Relaxed structures: Pnma LaFeO3(110) on P63/mmc WSe2(0001)

1 cell of LaFeO3(110) on 6 of WSe2(0001), with [001] along [1-100]; the film is strained by +3.3% and +3.3% in the plane and −2.0% along its normal. The learned potential PET-MAD placed the film on the substrate, for up to three pairs of terminations. DFT then relaxed up to 6 Å on each side of the interface, with the rest of the substrate held and the rest of the film rigid, and the same atoms of each slab alone.

The interface (16 Fe, 16 La, 48 O, 48 Se and 24 W atoms), relaxed in r2SCAN+rVV10:
152
Lattice="0 5.7146 0 -9.8979 0 0 0 0 57.6" pbc="T T F"
Se -8.242 0.946 7.207
Se -4.942 0.946 7.207
Se -1.643 0.946 7.207
Se -9.892 3.803 7.207
Se -6.592 3.803 7.207
Se -3.293 3.803 7.207
W -9.894 1.898 8.87
W -6.595 1.898 8.87
W -3.296 1.898 8.87
W -8.245 4.755 8.87
W -4.945 4.755 8.87
W -1.646 4.755 8.87
Se -8.245 0.945 10.531
Se -4.945 0.945 10.531
Se -1.646 0.945 10.531
Se -9.894 3.803 10.531
Se -6.595 3.803 10.531
Se -3.296 3.803 10.531
Se -6.599 1.905 13.847
Se -3.299 1.905 13.847
Se 0 1.905 13.847
Se -8.248 4.762 13.847
Se -4.949 4.762 13.847
Se -1.65 4.762 13.847
W -8.248 0.952 15.513
W -4.949 0.952 15.513
W -1.65 0.952 15.513
W -6.599 3.81 15.513
W -3.299 3.81 15.513
W 0 3.81 15.513
Se -6.599 1.905 17.179
Se -3.299 1.905 17.179
Se 0 1.905 17.179
Se -8.248 4.762 17.179
Se -4.949 4.762 17.179
Se -1.65 4.762 17.179
Se -8.248 0.952 20.388
Se -4.949 0.952 20.388
Se -1.65 0.952 20.388
Se -6.599 3.81 20.388
Se -3.299 3.81 20.388
Se 0 3.81 20.388
W -6.599 1.905 22.055
W -3.299 1.905 22.055
W 0 1.905 22.055
W -8.248 4.762 22.055
W -4.949 4.762 22.055
W -1.65 4.762 22.055
Se -8.248 0.952 23.721
Se -4.949 0.952 23.721
Se -1.65 0.952 23.721
Se -6.599 3.81 23.721
Se -3.299 3.81 23.721
Se 0 3.81 23.721
Se -4.95 2.845 26.948
Se -1.653 2.844 26.948
Se -8.249 2.851 26.957
Se -6.597 5.706 26.964
Se -3.302 5.695 26.954
Se -0.006 5.705 26.961
W -6.593 1.905 28.622
W -3.302 1.89 28.611
W -0.009 1.904 28.62
W -4.944 4.738 28.621
W -1.659 4.739 28.619
W -8.251 4.754 28.618
Se -8.249 2.842 30.278
Se -4.938 2.839 30.292
Se -1.664 2.839 30.29
Se -6.582 5.712 30.277
Se -3.301 5.7 30.29
Se -0.022 5.711 30.274
O -8.314 1.312 33.042
O -6.131 3.562 33.104
O -0.429 3.674 33.141
La -8.259 4.733 33.064
Fe -9.78 2.026 33.96
Fe -5.058 4.597 34.149
O -3.842 0.221 34.621
La -6.526 1.915 35.002
La -1.697 4.538 34.999
O -9.537 0.087 35.098
O -1.522 2.102 35.11
O -8.619 3.037 35.14
O -6.646 5.235 35.055
O -4.331 3.24 35.274
Fe -3.286 1.645 35.983
Fe -8.254 4.682 36.209
O -2.302 0.186 36.97
O -4.985 1.277 37.103
La -0.103 1.702 37.15
O -6.97 3.412 37.22
O -7.841 0.516 37.334
O -9.842 4.162 37.331
La -4.813 4.58 37.392
O -2.631 3.047 37.48
Fe -6.562 1.746 38.305
Fe -1.626 4.596 38.355
O -0.646 0.474 39.148
La -8.279 4.627 39.337
O -5.371 2.974 39.428
O -3.35 5.019 39.373
O -6.102 0.161 39.494
O -8.206 2.154 39.504
La -3.169 1.774 39.565
O -0.97 3.349 39.771
Fe -9.851 1.742 40.561
Fe -4.9 4.598 40.563
O -8.83 0.132 41.353
O -1.597 1.329 41.621
La -6.638 1.706 41.557
O -3.698 3.323 41.63
O -4.429 0.51 41.693
O -6.452 4.179 41.752
La -1.523 4.571 41.787
O -9.158 3.008 41.974
Fe -3.247 1.741 42.778
Fe -8.195 4.597 42.779
O -7.233 0.474 43.58
La -4.968 4.627 43.769
O -0.04 5.019 43.806
O -2.792 0.161 43.926
O -4.896 2.154 43.936
O -2.06 2.974 43.861
La -9.756 1.774 43.998
O -7.557 3.349 44.203
Fe -6.541 1.742 44.993
Fe -1.589 4.598 44.995
O -5.535 0.227 45.883
La -3.344 1.732 45.918
O -8.191 1.312 45.995
O -0.334 3.367 45.956
O -1.167 0.544 46.12
O -3.188 4.17 46.166
La -8.082 4.553 46.207
O -5.853 3.109 46.328
Fe -9.812 1.82 47.11
Fe -4.855 4.548 47.287
O -3.834 0.36 48.021
O -9.428 0.196 48.211
O -1.492 2.429 48.236
O -8.576 2.899 48.16
La -6.477 1.736 48.291
La -1.628 4.817 48.283
O -6.642 4.932 48.27
O -4.288 3.054 48.654
Fe -3.068 1.741 49.107
Fe -8.18 5.027 49.425
O -2.019 0.744 50.193
O -7.662 0.957 50.194
La -9.734 1.952 50.231
O -9.45 4.189 50.421

The strained slab of Pnma LaFeO3(110) alone (16 Fe, 16 La and 48 O atoms), relaxed in r2SCAN+rVV10:
80
Lattice="0 5.7146 0 -9.8979 0 0 0 0 30.72" pbc="T T F"
O -8.365 1.278 6.686
O -6.143 3.572 6.805
O -0.428 3.674 6.839
La -8.27 4.716 6.763
Fe -9.784 2.014 7.644
Fe -5.071 4.599 7.856
O -3.86 0.231 8.325
La -6.516 1.914 8.709
La -1.699 4.523 8.692
O -6.668 5.242 8.743
O -9.539 0.074 8.79
O -1.522 2.1 8.813
O -8.607 3.027 8.817
O -4.336 3.244 8.981
Fe -3.291 1.632 9.68
Fe -8.26 4.676 9.903
O -2.305 0.173 10.666
O -4.995 1.269 10.797
La -0.107 1.691 10.844
O -6.971 3.406 10.916
O -7.846 0.507 11.033
O -9.845 4.148 11.02
La -4.808 4.569 11.097
O -2.633 3.031 11.186
Fe -6.562 1.736 12.004
Fe -1.622 4.583 12.052
O -0.635 0.46 12.844
La -8.268 4.613 13.033
O -5.36 2.961 13.124
O -3.34 5.005 13.069
O -6.092 0.148 13.19
O -8.196 2.141 13.2
La -3.159 1.76 13.261
O -0.96 3.336 13.467
Fe -9.841 1.729 14.257
Fe -4.89 4.585 14.259
O -8.82 0.118 15.049
O -1.587 1.316 15.317
La -6.627 1.693 15.253
O -3.688 3.309 15.326
O -4.419 0.496 15.389
O -6.441 4.165 15.448
La -1.513 4.557 15.483
O -9.148 2.995 15.67
Fe -3.237 1.728 16.474
Fe -8.185 4.584 16.475
O -7.223 0.46 17.276
La -4.958 4.613 17.465
O -0.029 5.005 17.502
O -2.781 0.148 17.622
O -4.885 2.141 17.632
O -2.05 2.961 17.557
La -9.746 1.76 17.694
O -7.547 3.336 17.899
Fe -6.53 1.729 18.689
Fe -1.579 4.585 18.691
O -5.524 0.214 19.579
La -3.334 1.719 19.614
O -8.181 1.298 19.691
O -0.324 3.354 19.652
O -1.157 0.531 19.816
O -3.178 4.157 19.862
La -8.071 4.54 19.903
O -5.843 3.096 20.024
Fe -9.801 1.807 20.806
Fe -4.845 4.535 20.983
O -3.823 0.347 21.717
O -9.418 0.182 21.907
O -1.482 2.415 21.932
O -8.565 2.886 21.856
La -6.467 1.723 21.987
La -1.617 4.804 21.979
O -6.631 4.918 21.966
O -4.278 3.04 22.35
Fe -3.058 1.728 22.803
Fe -8.17 5.014 23.121
O -2.009 0.73 23.889
O -7.652 0.943 23.89
La -9.724 1.939 23.927
O -9.44 4.176 24.117

The interface (16 Fe, 16 La, 48 O, 48 Se and 24 W atoms), relaxed in r2SCAN+rVV10:
152
Lattice="0 5.7146 0 -9.8979 0 0 0 0 57.6" pbc="T T F"
Se -8.242 0.946 7.095
Se -4.942 0.946 7.095
Se -1.643 0.946 7.095
Se -9.892 3.803 7.095
Se -6.592 3.803 7.095
Se -3.293 3.803 7.095
W -9.894 1.898 8.758
W -6.595 1.898 8.758
W -3.296 1.898 8.758
W -8.245 4.755 8.758
W -4.945 4.755 8.758
W -1.646 4.755 8.758
Se -8.245 0.945 10.419
Se -4.945 0.945 10.419
Se -1.646 0.945 10.419
Se -9.894 3.803 10.419
Se -6.595 3.803 10.419
Se -3.296 3.803 10.419
Se -6.599 1.905 13.735
Se -3.299 1.905 13.735
Se 0 1.905 13.735
Se -8.248 4.762 13.735
Se -4.949 4.762 13.735
Se -1.65 4.762 13.735
W -8.248 0.952 15.401
W -4.949 0.952 15.401
W -1.65 0.952 15.401
W -6.599 3.81 15.401
W -3.299 3.81 15.401
W 0 3.81 15.401
Se -6.599 1.905 17.067
Se -3.299 1.905 17.067
Se 0 1.905 17.067
Se -8.248 4.762 17.067
Se -4.949 4.762 17.067
Se -1.65 4.762 17.067
Se -8.248 0.952 20.276
Se -4.949 0.952 20.276
Se -1.65 0.952 20.276
Se -6.599 3.81 20.276
Se -3.299 3.81 20.276
Se 0 3.81 20.276
W -6.599 1.905 21.943
W -3.299 1.905 21.943
W 0 1.905 21.943
W -8.248 4.762 21.943
W -4.949 4.762 21.943
W -1.65 4.762 21.943
Se -8.248 0.952 23.609
Se -4.949 0.952 23.609
Se -1.65 0.952 23.609
Se -6.599 3.81 23.609
Se -3.299 3.81 23.609
Se 0 3.81 23.609
Se -8.254 2.85 26.865
Se -4.953 2.85 26.852
Se -1.636 2.854 26.864
Se -9.89 5.709 26.864
Se -6.606 5.708 26.854
Se -3.289 5.708 26.855
W -9.892 1.89 28.536
W -6.606 1.893 28.52
W -3.294 1.904 28.51
W -8.246 4.753 28.531
W -4.954 4.763 28.509
W -1.636 4.76 28.528
Se -8.243 2.847 30.204
Se -4.961 2.86 30.157
Se -1.642 2.856 30.193
Se -9.889 5.703 30.207
Se -6.594 5.71 30.198
Se -3.301 5.699 30.166
O -1.45 0.723 32.922
La -3.599 1.729 32.951
O -3.562 4.052 33.081
O -5.898 2.546 33.28
Fe -5.267 4.181 34.029
Fe -0.374 1.529 34.137
O -4.274 0.393 34.728
O -9.03 2.722 34.92
La -2.106 4.62 34.871
O -6.821 4.864 34.988
O -1.941 2.174 35.099
O -9.791 0.022 35.178
La -6.761 1.556 35.177
O -4.535 3.197 35.507
Fe -8.53 4.395 35.959
Fe -3.579 1.617 36.248
O -2.571 0.036 36.932
O -5.253 1.151 37.247
La -0.284 1.588 37.236
O -7.359 3.153 37.18
O -8.044 0.296 37.288
O -0.194 3.991 37.331
La -5.227 4.445 37.416
O -2.901 2.853 37.622
Fe -1.924 4.441 38.344
Fe -6.889 1.584 38.361
O -0.971 0.32 39.167
O -5.696 2.82 39.448
La -8.604 4.473 39.356
O -3.676 4.865 39.393
O -6.428 0.007 39.513
O -8.532 2.001 39.523
La -3.495 1.62 39.585
O -1.296 3.195 39.79
Fe -0.279 1.588 40.58
Fe -5.226 4.445 40.582
O -9.156 5.693 41.373
O -1.923 1.175 41.641
La -6.963 1.552 41.577
O -4.024 3.169 41.65
O -4.755 0.356 41.712
O -6.777 4.025 41.771
La -1.849 4.417 41.807
O -9.484 2.854 41.994
Fe -3.573 1.587 42.797
Fe -8.521 4.444 42.799
O -7.558 0.32 43.6
La -5.294 4.473 43.789
O -0.365 4.865 43.825
O -3.117 0.007 43.946
O -2.386 2.82 43.88
La -0.184 1.62 44.017
O -5.221 2.001 43.956
O -7.883 3.195 44.223
Fe -6.866 1.588 45.013
Fe -1.915 4.445 45.015
O -5.908 0.008 45.732
La -3.569 1.598 45.943
O -8.605 1.157 46.054
O -0.784 3.158 46.108
O -3.543 4.046 46.089
La -8.505 4.448 46.136
O -1.419 0.315 46.203
O -6.252 2.913 46.373
Fe -5.235 4.536 47.1
Fe -0.235 1.528 47.38
O -4.302 0.404 47.836
O -8.91 2.846 48.211
La -2.047 4.378 48.171
O -6.889 5.088 48.22
La -6.632 1.788 48.443
O -2.016 1.98 48.435
O -9.698 5.548 48.432
O -4.649 3.396 48.532
Fe -8.434 4.408 49.191
Fe -3.455 1.183 49.368
O -2.913 5.254 50.104
O -5.082 1.333 50.29
La -5.223 4.581 50.38
O -7.391 3.814 50.524

The strained slab of Pnma LaFeO3(110) alone (16 Fe, 16 La and 48 O atoms), relaxed in r2SCAN+rVV10:
80
Lattice="0 5.7146 0 -9.8979 0 0 0 0 30.72" pbc="T T F"
O -1.472 0.768 6.538
La -3.598 1.726 6.557
O -3.566 4.042 6.702
O -5.873 2.523 6.9
Fe -5.268 4.162 7.652
Fe -0.385 1.532 7.768
O -4.254 0.41 8.344
La -2.118 4.624 8.499
O -9.028 2.715 8.558
O -6.815 4.86 8.609
O -1.946 2.183 8.73
O -9.802 0.016 8.8
La -6.757 1.55 8.804
O -4.535 3.206 9.139
Fe -8.536 4.391 9.583
Fe -3.577 1.62 9.87
O -2.572 0.036 10.563
O -7.358 3.153 10.81
O -8.043 0.293 10.908
O -5.257 1.148 10.864
La -0.282 1.585 10.861
O -0.193 3.988 10.959
La -5.228 4.442 11.046
O -2.902 2.85 11.25
Fe -6.886 1.58 11.984
Fe -1.921 4.436 11.969
O -0.964 0.313 12.79
La -8.597 4.466 12.98
O -3.669 4.858 13.016
O -6.42 0 13.137
O -8.524 1.994 13.147
O -5.689 2.813 13.071
La -3.487 1.613 13.208
O -1.288 3.188 13.414
Fe -0.272 1.581 14.204
Fe -5.218 4.437 14.206
O -9.148 5.685 14.996
La -6.956 1.545 15.2
O -4.747 0.349 15.336
O -1.916 1.168 15.264
O -4.016 3.162 15.273
O -6.77 4.018 15.395
La -1.841 4.41 15.43
O -9.476 2.847 15.617
Fe -3.565 1.58 16.421
Fe -8.513 4.436 16.422
O -7.551 0.313 17.223
La -5.286 4.466 17.412
O -0.358 4.858 17.449
O -2.378 2.813 17.504
O -3.11 0 17.569
La -0.177 1.613 17.641
O -5.214 1.994 17.579
O -7.875 3.188 17.846
Fe -6.859 1.581 18.636
Fe -1.907 4.437 18.638
O -5.901 0 19.356
La -3.562 1.591 19.566
O -8.597 1.149 19.678
O -0.777 3.15 19.731
O -3.535 4.039 19.712
O -1.411 0.307 19.827
La -8.498 4.441 19.759
O -6.245 2.906 19.996
Fe -5.227 4.529 20.724
Fe -0.228 1.521 21.004
O -4.295 0.397 21.459
O -8.903 2.839 21.834
La -2.04 4.371 21.795
O -6.881 5.081 21.843
La -6.624 1.781 22.066
O -2.009 1.973 22.058
O -9.691 5.54 22.055
O -4.641 3.389 22.156
Fe -8.427 4.401 22.814
Fe -3.448 1.176 22.992
O -2.905 5.247 23.728
O -5.075 1.326 23.914
La -5.216 4.573 24.003
O -7.383 3.806 24.148

The interface (16 Fe, 16 La, 48 O, 48 Se and 24 W atoms), relaxed in r2SCAN+rVV10:
152
Lattice="0 5.7146 0 -9.8979 0 0 0 0 57.6" pbc="T T F"
Se -8.242 0.946 7.223
Se -4.942 0.946 7.223
Se -1.643 0.946 7.223
Se -9.892 3.803 7.223
Se -6.592 3.803 7.223
Se -3.293 3.803 7.223
W -9.894 1.898 8.887
W -6.595 1.898 8.887
W -3.296 1.898 8.887
W -8.245 4.755 8.887
W -4.945 4.755 8.887
W -1.646 4.755 8.887
Se -8.245 0.945 10.547
Se -4.945 0.945 10.547
Se -1.646 0.945 10.547
Se -9.894 3.803 10.547
Se -6.595 3.803 10.547
Se -3.296 3.803 10.547
Se -6.599 1.905 13.863
Se -3.299 1.905 13.863
Se 0 1.905 13.863
Se -8.248 4.762 13.863
Se -4.949 4.762 13.863
Se -1.65 4.762 13.863
W -8.248 0.952 15.529
W -4.949 0.952 15.529
W -1.65 0.952 15.529
W -6.599 3.81 15.529
W -3.299 3.81 15.529
W 0 3.81 15.529
Se -6.599 1.905 17.196
Se -3.299 1.905 17.196
Se 0 1.905 17.196
Se -8.248 4.762 17.196
Se -4.949 4.762 17.196
Se -1.65 4.762 17.196
Se -8.248 0.952 20.405
Se -4.949 0.952 20.405
Se -1.65 0.952 20.405
Se -6.599 3.81 20.405
Se -3.299 3.81 20.405
Se 0 3.81 20.405
W -6.599 1.905 22.071
W -3.299 1.905 22.071
W 0 1.905 22.071
W -8.248 4.762 22.071
W -4.949 4.762 22.071
W -1.65 4.762 22.071
Se -8.248 0.952 23.737
Se -4.949 0.952 23.737
Se -1.65 0.952 23.737
Se -6.599 3.81 23.737
Se -3.299 3.81 23.737
Se 0 3.81 23.737
Se -6.642 1.935 27.034
Se -3.32 1.935 27.032
Se -8.288 4.793 27.047
Se -4.986 4.792 27.029
Se -1.667 4.797 27.046
Se -0.025 1.937 27.05
W -8.278 0.98 28.718
W -4.986 0.993 28.689
W -1.671 0.987 28.715
W -6.641 3.835 28.702
W -3.325 3.845 28.691
W -0.027 3.835 28.723
Se -4.994 4.804 30.331
Se -6.624 1.939 30.383
Se -3.337 1.929 30.352
Se -0.025 1.931 30.394
Se -8.274 4.788 30.392
Se -1.679 4.797 30.382
La -3.751 3.668 33.148
O -3.79 0.304 33.238
O -1.637 2.556 33.182
O -6.126 4.405 33.27
Fe -5.521 0.337 34.025
Fe -0.578 3.558 34.285
O -9.252 4.846 34.836
O -4.318 2.318 35.01
La -2.243 0.939 35.084
O -6.973 1.125 35.052
O -2.172 4.253 35.134
La -7.037 3.517 35.193
O -9.842 2.164 35.407
O -4.932 5.019 35.507
Fe -8.755 0.609 36.066
Fe -3.74 3.693 36.342
O -7.658 4.948 37.083
O -0.444 0.256 37.295
La -5.525 0.759 37.327
O -2.53 2.357 37.26
O -5.345 3.176 37.468
La -0.323 3.563 37.499
O -3.298 5.209 37.518
O -8.02 2.083 37.568
Fe -2.051 0.726 38.424
Fe -7.043 3.627 38.487
O -6.06 5.207 39.274
La -3.795 3.645 39.464
O -8.765 4.037 39.5
O -3.722 1.173 39.631
O -0.887 1.992 39.555
O -1.618 4.894 39.62
La -8.584 0.792 39.692
O -6.384 2.368 39.898
Fe -5.368 0.761 40.688
Fe -0.416 3.617 40.69
O -4.346 4.865 41.48
O -7.012 0.348 41.748
La -2.154 0.725 41.684
O -9.112 2.341 41.757
O -9.844 5.243 41.819
O -1.968 3.197 41.879
La -6.938 3.589 41.914
O -4.674 2.027 42.101
Fe -8.661 0.76 42.905
Fe -3.711 3.616 42.906
O -2.749 5.207 43.707
La -0.484 3.645 43.896
O -5.454 4.037 43.933
O -7.474 1.992 43.988
La -5.273 0.792 44.125
O -0.412 1.173 44.063
O -8.206 4.894 44.053
O -3.073 2.368 44.33
Fe -2.057 0.761 45.12
Fe -7.003 3.617 45.122
O -5.785 2.382 46.041
O -3.71 0.371 46.128
La -8.762 0.712 46.058
O -1.083 4.991 46.051
O -8.659 3.14 46.206
La -3.553 3.63 46.278
O -6.543 5.242 46.289
O -1.425 2.167 46.485
Fe -5.354 0.9 47.223
Fe -0.266 3.468 47.462
O -4.183 2.222 48.073
O -9.123 4.968 48.161
La -2.047 0.656 48.364
O -6.899 1.477 48.423
La -6.764 3.847 48.487
O -4.819 5.29 48.508
O -2.118 3.97 48.609
O -9.732 1.919 48.67
Fe -8.472 0.698 49.22
Fe -3.477 3.123 49.596
O -2.957 1.444 50.318
La -5.297 0.843 50.388
O -5.139 3.308 50.403
O -7.425 5.502 50.386

The strained slab of Pnma LaFeO3(110) alone (16 Fe, 16 La and 48 O atoms), relaxed in r2SCAN+rVV10:
80
Lattice="0 5.7146 0 -9.8979 0 0 0 0 30.24" pbc="T T F"
O -1.675 2.602 6.499
La -3.767 3.686 6.459
O -3.804 0.311 6.55
O -6.101 4.397 6.593
Fe -5.532 0.342 7.347
Fe -0.599 3.564 7.619
O -9.256 4.83 8.193
O -4.324 2.349 8.318
La -2.271 0.957 8.405
O -6.981 1.135 8.374
La -7.031 3.526 8.525
O -2.192 4.276 8.458
O -9.88 2.151 8.729
O -4.932 5.046 8.838
Fe -8.769 0.615 9.397
Fe -3.743 3.71 9.665
O -7.654 4.967 10.416
O -0.442 0.261 10.636
O -2.539 2.365 10.584
La -5.532 0.769 10.657
O -5.353 3.186 10.784
La -0.325 3.567 10.823
O -3.304 5.216 10.85
O -8.03 2.1 10.885
Fe -2.052 0.731 11.748
Fe -7.046 3.637 11.811
O -6.057 5.211 12.597
La -3.793 3.65 12.787
O -8.762 4.042 12.823
O -0.885 1.997 12.878
O -1.616 4.898 12.943
La -8.581 0.797 13.015
O -3.72 1.177 12.953
O -6.382 2.372 13.22
Fe -5.365 0.765 14.011
Fe -0.414 3.621 14.012
O -4.344 4.869 14.803
La -2.152 0.729 15.007
O -7.009 0.352 15.071
O -9.11 2.346 15.08
O -9.841 5.247 15.142
O -1.966 3.201 15.202
La -6.935 3.593 15.237
O -4.672 2.031 15.424
Fe -8.659 0.764 16.227
Fe -3.709 3.62 16.229
O -2.747 5.211 17.03
La -0.482 3.65 17.219
O -7.472 1.997 17.31
O -5.451 4.042 17.256
La -5.27 0.797 17.447
O -0.409 1.177 17.386
O -8.203 4.898 17.376
O -3.071 2.372 17.653
Fe -2.054 0.765 18.443
Fe -7.001 3.621 18.445
La -8.76 0.717 19.381
O -5.783 2.386 19.364
O -1.08 4.995 19.374
O -3.708 0.375 19.451
O -8.656 3.144 19.528
La -3.55 3.634 19.601
O -6.54 5.246 19.611
O -1.423 2.171 19.807
Fe -5.352 0.905 20.545
Fe -0.264 3.472 20.784
O -4.181 2.226 21.396
O -9.12 4.972 21.483
La -2.045 0.66 21.687
O -6.897 1.481 21.746
La -6.762 3.851 21.81
O -4.817 5.294 21.83
O -2.115 3.975 21.932
O -9.729 1.924 21.993
Fe -8.469 0.702 22.543
Fe -3.474 3.127 22.919
O -2.954 1.449 23.641
La -5.295 0.847 23.71
O -5.136 3.312 23.725
O -7.422 5.506 23.709
